Relaxed surfaces of V5Te8 (C2/m)

Miller indices refer to the conventional cell with roughly a = 27.6 Å, b = 3.6 Å, c = 6.3 Å, beta = 103.1°. A slab's termination, or an adsorbate's site, needn't be the most stable one. Unless it was free, the lattice is the bulk crystal's, which may come from another functional.

A (100) slab (16 Te and 10 V atoms), relaxed in r2SCAN+rVV10:
26
Lattice="7.4435 0 0 -3.8085 6.4409 0 0 0 24.7722" pbc="T T F"
Te -0.006 2.224 7.243
Te 3.715 2.224 7.243
Te -1.921 5.451 7.295
Te 1.801 5.451 7.295
V 0.015 0.157 8.985
V 3.737 0.157 8.985
V -1.907 3.244 8.979
V 1.814 3.244 8.979
Te -0.007 2.256 10.702
Te 3.715 2.256 10.702
Te -1.923 5.425 10.669
Te 1.799 5.425 10.669
V 0.024 0.092 12.386
V 3.745 0.092 12.386
Te 1.883 1.2 14.103
Te 5.605 1.2 14.103
Te -0.032 4.369 14.07
Te 3.69 4.369 14.07
V 0.032 0.028 15.788
V 3.754 0.028 15.788
V -1.854 3.381 15.793
V 1.868 3.381 15.793
Te 1.882 1.174 17.477
Te 5.603 1.174 17.477
Te -0.033 4.401 17.53
Te 3.689 4.401 17.53

A (31-1) slab (64 Te and 40 V atoms, net moment 2.6 μB), relaxed in r2SCAN+rVV10 with the first 42 atoms held:
104
Lattice="13.8325 0 0 -2.0346 14.8262 0 0 0 27.0117" pbc="T T F"
Te 7.416 0.97 11.27
Te 6.957 4.676 11.296
Te 6.399 8.383 11.27
Te 5.94 12.089 11.296
Te 0.608 0.072 11.831
Te 0.148 3.738 11.804
Te -0.409 7.485 11.831
Te -0.87 11.151 11.804
Te 10.73 1.402 12.068
Te 10.174 5.149 12.095
Te 9.713 8.816 12.068
Te 9.156 12.562 12.095
Te 3.922 0.505 12.629
Te 3.364 4.212 12.603
Te 2.905 7.918 12.629
Te 2.347 11.625 12.603
V 8.584 2.945 12.678
V 7.567 10.359 12.678
V 8.039 6.757 12.76
V 7.022 14.17 12.76
V 11.831 3.454 13.506
V 10.813 10.867 13.506
V 1.79 0.151 14.252
V 1.245 3.963 14.334
V 0.773 7.564 14.252
V 0.228 11.376 14.334
Te 6.465 2.696 14.409
Te 5.907 6.403 14.383
Te 5.448 10.109 14.409
Te 4.89 13.816 14.383
Te 13.488 1.759 14.917
Te 12.931 5.506 14.944
Te 12.471 9.172 14.917
Te 11.914 12.919 14.944
Te 9.681 3.17 15.207
Te 9.221 6.836 15.181
Te 8.664 10.583 15.207
Te 8.204 14.249 15.181
Te 2.872 2.232 15.716
Te 2.413 5.938 15.742
Te 1.854 9.645 15.716
Te 1.395 13.351 15.742
Te 1.131 2.372 7.122
Te 8.036 6.622 8.083
Te 7.18 10.356 8.058
Te 8.006 2.886 8.207
Te 6.511 14.109 8.268
Te 4.354 9.768 8.353
V 2.844 0.806 8.481
Te -0.537 13.305 8.553
Te 0.685 5.997 8.724
Te 10.702 7.177 8.663
Te 9.707 14.617 8.718
Te 11.311 3.365 8.785
Te 1.133 10.075 8.83
Te 10.211 10.857 8.757
V 2.19 3.679 9.167
Te 2.811 13.773 9.239
V 0.553 0.96 9.332
Te 3.971 5.795 9.416
Te 4.501 2.458 9.59
V 9.166 4.787 9.632
V 8.129 12.41 9.574
V 9.547 1.321 9.666
V 2.54 7.991 9.718
V 8.611 8.752 9.719
V 3.303 11.39 10.116
V 12.239 5.428 10.305
V 11.218 12.92 10.317
V 0.743 13.411 11.102
V 2.299 2.138 11.207
V 1.759 5.887 11.242
V 1.157 9.553 11.382
V 7.655 4.768 15.63
V 7.053 8.434 15.769
V 6.512 12.183 15.804
V 8.069 0.91 15.91
V 11.426 1.401 16.695
V 10.405 8.893 16.707
V 5.509 2.931 16.896
V 0.201 5.569 17.293
V 6.272 6.33 17.294
V -0.735 13.001 17.345
V 0.683 1.911 17.438
V -0.354 9.534 17.38
Te 4.311 11.863 17.422
Te 4.841 8.526 17.595
V 8.259 13.361 17.68
Te 6 0.548 17.773
V 6.621 10.642 17.845
Te 7.679 4.246 18.182
Te 11.333 10.956 18.226
Te 12.433 3.464 18.255
Te 11.942 7.144 18.349
Te 8.127 8.324 18.288
Te 10.903 14.53 18.294
Te 9.349 1.016 18.458
V 5.968 13.515 18.53
Te 2.301 0.212 18.744
Te 4.457 4.553 18.659
Te 0.805 11.436 18.805
Te 0.776 7.699 18.929
Te 1.632 3.965 18.954
Te 7.681 11.949 19.89

A (31-1) slab (32 Te and 20 V atoms, net moment 0.7 μB), relaxed in r2SCAN+rVV10 with the first 21 atoms held:
52
Lattice="7.4826 0 0 1.8806 13.7041 0 0 0 26.2659" pbc="T T F"
Te 1.905 1.411 11.058
Te 5.6 1.369 11.085
Te 1.87 11.536 11.349
Te 5.658 11.578 11.322
Te 1.873 4.662 11.857
Te 5.622 4.711 11.883
V 3.837 9.661 11.932
V 7.47 9.64 12.014
V 3.775 12.947 12.76
V 5.682 2.551 13.506
V 1.832 2.529 13.588
Te 7.53 7.479 13.637
Te 3.796 7.529 13.663
Te 7.494 0.612 14.198
Te 3.799 0.655 14.171
Te 7.552 10.821 14.435
Te 3.764 10.779 14.462
Te 3.767 3.905 14.97
Te 7.516 3.954 14.996
V 5.732 8.905 15.045
V 1.882 8.883 15.127
Te 3.752 9.422 7.228
Te 7.501 9.417 7.291
Te 3.749 6.565 7.415
Te 7.501 6.564 7.411
Te 3.762 12.511 8.089
Te 7.513 12.464 8.087
Te 3.797 3.606 8.215
Te 7.546 3.558 8.249
V 1.931 10.594 8.777
V 5.593 10.551 8.883
V 5.632 5.548 9.18
V 1.874 5.559 9.186
V 1.885 13.653 9.687
Te 1.897 8.315 10.4
Te 5.633 8.257 10.396
V 3.777 3.234 10.712
V 7.44 3.189 10.765
V 5.722 12.158 15.985
V 3.294 6.492 16.097
V 7.477 1.745 16.564
V 3.722 1.706 16.712
V 7.715 7.527 16.691
V 8.464 11.011 16.983
Te 3.709 13.418 17.449
Te 5.533 6.121 17.559
Te 6.132 9.725 17.641
Te 7.523 13.594 17.637
Te 2.473 8.796 17.699
Te 5.63 3.207 18.027
Te 1.738 5.639 18.09
Te 1.808 2.775 18.28

A (11-1) slab (32 Te and 20 V atoms), relaxed in r2SCAN+rVV10:
52
Lattice="7.3958 0 0 -3.652 13.3162 0 0 0 26.4852" pbc="T T F"
Te -1.781 11.44 7.313
Te 1.981 11.374 7.303
Te -1.796 8.274 7.415
Te 1.929 8.12 7.58
Te 5.561 5.408 8.087
V 3.78 9.8 8.575
V 0.073 9.854 8.586
V -3.59 13.145 8.584
Te 1.861 5.421 8.679
Te 5.561 1.831 9.295
Te 1.777 2.049 9.369
V 3.94 3.969 9.646
V -0.266 3.994 9.709
Te 0.071 11.662 10.558
Te 3.7 11.502 10.653
Te 0.022 8.242 10.795
Te 3.755 8.287 10.852
V 1.79 0.057 11.416
V 5.652 3.14 11.711
V -1.693 10.006 11.832
V 1.658 3.144 11.856
V 1.757 9.979 11.874
Te 3.661 4.935 12.301
Te -0.07 5.092 12.372
Te 3.703 1.456 12.661
Te -0.113 1.371 12.751
Te 1.932 11.927 13.716
Te -1.884 11.842 13.806
Te 1.889 8.206 14.096
Te -1.842 8.364 14.167
V 0.062 3.32 14.594
V 3.512 3.293 14.635
V 0.16 10.155 14.612
V 3.564 10.159 14.756
V 0.029 13.242 15.052
Te 5.459 5.011 15.616
Te 1.798 5.056 15.673
Te 5.514 1.797 15.814
Te 1.748 1.637 15.909
V -2.12 9.328 16.822
V 2.085 9.304 16.759
Te 0.043 11.249 17.099
Te 3.654 11.467 17.173
Te -0.042 7.877 17.79
V 5.409 0.153 17.883
V 1.746 3.443 17.881
V 5.434 3.498 17.893
Te 3.654 7.889 18.38
Te -0.11 5.177 18.888
Te 3.615 5.023 19.054
Te -0.162 1.923 19.164
Te 3.6 1.857 19.154

A (11-1) slab (48 Te and 30 V atoms), relaxed in r2SCAN+rVV10:
78
Lattice="7.3958 0 0 -3.652 13.3162 0 0 0 32.9676" pbc="T T F"
Te -1.78 11.431 7.281
Te 1.975 11.373 7.279
Te -1.801 8.279 7.386
Te 1.931 8.105 7.537
Te 5.592 5.403 8.154
V 3.773 9.806 8.55
Te 1.884 5.34 8.579
V 0.077 9.849 8.55
V -3.588 13.109 8.579
Te 5.594 1.8 9.334
Te 1.802 1.989 9.435
V 3.956 3.93 9.655
V -0.218 3.955 9.747
Te 0.078 11.612 10.567
Te 0.025 8.166 10.684
Te 3.752 8.198 10.734
Te 3.693 11.499 10.675
V -1.831 13.308 11.507
V -1.725 9.9 11.702
V 5.718 3.072 11.762
V 1.798 9.869 11.765
V 1.649 3.048 11.943
Te 3.679 4.867 12.304
Te -0.041 5.048 12.404
Te 3.756 1.412 12.7
Te -0.114 1.261 12.875
Te 1.875 8.139 13.899
Te -1.835 8.186 13.871
Te 1.877 11.545 13.899
Te -1.826 11.571 13.866
V 0.065 3.319 14.662
V 3.553 3.322 14.683
V 0.049 9.826 14.913
V 3.68 9.868 14.971
V 0.049 13.254 14.987
Te 5.498 5.024 15.764
Te 1.8 5.07 15.776
Te 1.786 1.657 15.919
Te 5.516 1.796 15.889
Te 3.708 11.645 17.049
Te -0.022 11.505 17.078
Te 3.694 8.231 17.192
Te -0.004 8.277 17.204
V 5.445 0.047 17.981
V 1.814 3.433 17.997
V 5.445 3.476 18.054
V -1.967 9.982 18.306
V 1.941 9.98 18.285
Te -0.076 1.731 19.102
Te 3.617 1.756 19.068
Te -0.067 5.115 19.097
Te 3.619 5.163 19.069
Te -1.788 12.041 20.093
Te 1.738 11.89 20.267
Te -1.861 8.254 20.564
Te 1.815 8.434 20.664
V 3.844 10.254 21.025
V 3.696 3.432 21.202
V -0.223 10.23 21.206
V -0.176 3.401 21.265
V 3.673 13.309 21.46
Te 1.741 5.104 22.234
Te 1.801 1.803 22.292
Te 5.469 5.136 22.284
Te 5.416 1.69 22.4
V -1.684 9.346 23.221
V 1.539 9.371 23.313
Te 3.692 11.312 23.533
Te -0.099 11.501 23.634
V 1.686 0.192 24.388
V 1.721 3.495 24.418
V 5.418 3.452 24.417
Te 3.61 7.962 24.39
Te -0.098 7.897 24.813
Te 3.562 5.195 25.431
Te -0.101 5.021 25.583
Te -0.122 1.869 25.686
Te 3.519 1.928 25.688

A (311) slab (32 Te and 20 V atoms), relaxed in r2SCAN+rVV10 with the first 18 atoms held:
52
Lattice="7.3958 0 0 0.0064 14.8049 0 0 0 26.2902" pbc="T T F"
Te 0.048 11.408 11.433
Te 3.692 11.386 11.468
V 5.573 13.388 11.687
Te 0.052 0.586 11.907
Te 3.696 0.564 11.942
Te 0.025 8.323 12.945
Te 3.715 8.365 12.909
V 3.77 3.044 13.111
V 5.629 10.323 13.133
V 7.34 3.065 13.158
V 1.803 10.344 13.18
Te 5.548 5.066 13.345
Te 1.858 5.023 13.381
Te 1.877 12.824 14.348
Te 5.521 12.803 14.383
V 0 0 14.603
Te 1.881 2.002 14.822
Te 5.525 1.981 14.858
Te 5.555 2.087 7.801
Te 1.9 2.437 7.762
Te 1.828 13.347 7.956
Te 1.844 9.687 8.374
Te 5.638 9.873 8.369
V 3.418 0.515 8.817
V 0.33 0.591 8.808
V 3.716 11.677 8.864
Te 5.604 13.665 9.01
Te 1.98 7.186 9.662
Te 5.67 6.99 9.985
V 3.921 8.938 10.251
V 7.367 8.967 10.278
V 5.512 1.837 10.416
V 1.938 1.962 10.425
Te 7.37 3.842 10.579
Te 3.761 3.905 10.55
Te 1.812 9.483 15.74
Te 5.599 9.546 15.711
V 3.635 11.426 15.865
V 0.062 11.551 15.874
V 5.602 4.421 16.012
V 1.652 4.45 16.039
Te 7.299 6.398 16.306
Te 3.593 6.202 16.628
Te 7.371 14.528 17.28
V 1.857 1.71 17.426
V 5.243 12.797 17.482
V 2.155 12.874 17.474
Te 7.331 3.515 17.921
Te 3.729 3.701 17.916
Te 3.746 0.042 18.334
Te 3.673 10.952 18.528
Te 0.018 11.301 18.489
